Relaxed surfaces of Ti3N3Mg2O2 (I4/mmm)

Miller indices refer to the conventional cell with roughly a = 3.0 Å, c = 21.4 Å. A slab's termination, or an adsorbate's site, needn't be the most stable one. Unless it was free, the lattice is the bulk crystal's, which may come from another functional.

A (001) slab (2 Mg, 3 N, 2 O and 3 Ti atoms), relaxed in RPBE with the first 5 atoms held:
10
Lattice="3.0111 0 0 0 3.0111 0 0 0 23.4293" pbc="T T F"
O 0 0 6.086
Mg 1.506 1.506 6.139
Mg 0 0 8.276
O 1.506 1.506 8.282
N 0 0 10.462
Ti 1.506 1.506 10.6
Ti 0 0 12.629
N 1.506 1.506 12.656
Ti 1.506 1.506 14.648
N 0 0 14.852

A (001) slab with CO added as an adsorbate (1 C, 8 Mg, 12 N, 9 O and 12 Ti atoms), relaxed in RPBE with the first 20 atoms held:
42
Lattice="6.0221 0 0 0 6.0221 0 0 0 23.4293" pbc="T T F"
O 0 0 6.086
O 3.011 0 6.086
Mg 1.506 1.506 6.139
Mg 4.517 1.506 6.139
O 0 3.011 6.086
O 3.011 3.011 6.086
Mg 1.506 4.517 6.139
Mg 4.517 4.517 6.139
Mg 0 0 8.276
Mg 3.011 0 8.276
O 1.506 1.506 8.282
O 4.517 1.506 8.282
Mg 0 3.011 8.276
Mg 3.011 3.011 8.276
O 1.506 4.517 8.282
O 4.517 4.517 8.282
N 0 0 10.462
N 3.011 0 10.462
N 0 3.011 10.462
N 3.011 3.011 10.462
Ti 1.506 1.506 10.596
Ti 4.517 1.506 10.603
Ti 1.505 4.517 10.603
Ti 4.517 4.517 10.6
Ti 0.016 0.016 12.643
Ti 2.995 0.016 12.643
N 1.506 1.506 12.638
Ti 0.016 2.995 12.644
Ti 2.995 2.995 12.644
N 4.517 4.517 12.649
N 4.517 1.505 12.659
N 1.506 4.517 12.659
Ti 4.517 1.505 14.646
Ti 1.506 4.516 14.646
Ti 4.517 4.516 14.643
Ti 1.506 1.505 14.755
N 3.028 3.027 14.842
N 6.006 3.027 14.842
N 3.028 6.005 14.842
N 6.006 6.005 14.843
C 1.512 1.505 16.969
O 1.519 1.504 18.12

A (001) slab with CO added as an adsorbate (1 C, 8 Mg, 12 N, 9 O and 12 Ti atoms), relaxed in RPBE with the first 24 atoms held:
42
Lattice="6.0221 0 0 0 6.0221 0 0 0 23.4293" pbc="T T F"
N 0 0 6.076
N 3.011 0 6.076
N 0 3.011 6.076
N 3.011 3.011 6.076
Ti 1.506 1.506 6.281
Ti 4.517 1.506 6.281
Ti 1.506 4.517 6.281
Ti 4.517 4.517 6.281
Ti 0 0 8.299
Ti 3.011 0 8.299
N 1.506 1.506 8.272
N 4.517 1.506 8.272
Ti 0 3.011 8.299
Ti 3.011 3.011 8.299
N 1.506 4.517 8.272
N 4.517 4.517 8.272
Ti 1.506 1.506 10.327
Ti 4.517 1.506 10.327
Ti 1.506 4.517 10.327
Ti 4.517 4.517 10.327
N 0 0 10.467
N 3.011 0 10.467
N 0 3.011 10.467
N 3.011 3.011 10.467
O 1.505 1.505 12.625
O 4.516 1.505 12.626
O 1.505 4.516 12.626
O 4.516 4.516 12.621
Mg 0.006 0.006 12.66
Mg 3.005 0.006 12.66
Mg 0.006 3.005 12.66
Mg 3.005 3.005 12.66
Mg 4.516 1.506 14.774
O 3.017 3.017 14.819
O 6.016 3.017 14.819
Mg 1.506 4.516 14.774
Mg 4.516 4.516 14.775
O 3.017 6.016 14.819
O 6.016 6.016 14.818
Mg 1.505 1.505 14.903
C 1.482 1.482 17.462
O 1.451 1.451 18.609
